Relaxed structures: P63/mmc Ti(0001) on Fm-3m NiO(100)

7 cells of Ti(0001) on 3 of NiO(100), with [11-20] along [011]; the film is strained by +3.9% and −4.5% in the plane and −0.5% along its normal. The learned potential PET-MAD placed the film on the substrate, for up to three pairs of terminations. DFT then relaxed up to 6 Å on each side of the interface, with the rest of the substrate held and the rest of the film rigid, and the same atoms of each slab alone.

The strained slab of P63/mmc Ti(0001) alone (Ti35), relaxed in r2SCAN+rVV10:
35
Lattice="2.9364 0 0 0 17.5875 0 0 0 22.4" pbc="T T F"
Ti 1.498 0.18 6.697
Ti 0.241 2.688 6.695
Ti 1.913 5.205 6.697
Ti 0.655 7.716 6.698
Ti 2.335 10.231 6.698
Ti 1.078 12.741 6.697
Ti 2.756 15.254 6.698
Ti 0.529 4.378 8.85
Ti 1.796 1.868 8.851
Ti 2.21 6.891 8.851
Ti 0.953 9.404 8.851
Ti 2.633 11.918 8.852
Ti 1.374 14.43 8.852
Ti 0.116 16.943 8.85
Ti 1.462 0.166 11.201
Ti 0.203 2.679 11.201
Ti 1.881 5.191 11.201
Ti 0.623 7.704 11.201
Ti 2.3 10.216 11.201
Ti 1.042 12.729 11.201
Ti 2.72 15.241 11.201
Ti 1.782 1.893 13.545
Ti 0.523 4.405 13.545
Ti 2.201 6.918 13.545
Ti 0.943 9.43 13.545
Ti 2.621 11.943 13.545
Ti 1.362 14.455 13.545
Ti 0.104 16.968 13.545
Ti 1.506 0.185 15.716
Ti 0.247 2.698 15.716
Ti 1.925 5.21 15.716
Ti 0.667 7.723 15.716
Ti 2.345 10.236 15.716
Ti 1.086 12.748 15.716
Ti 2.764 15.261 15.716
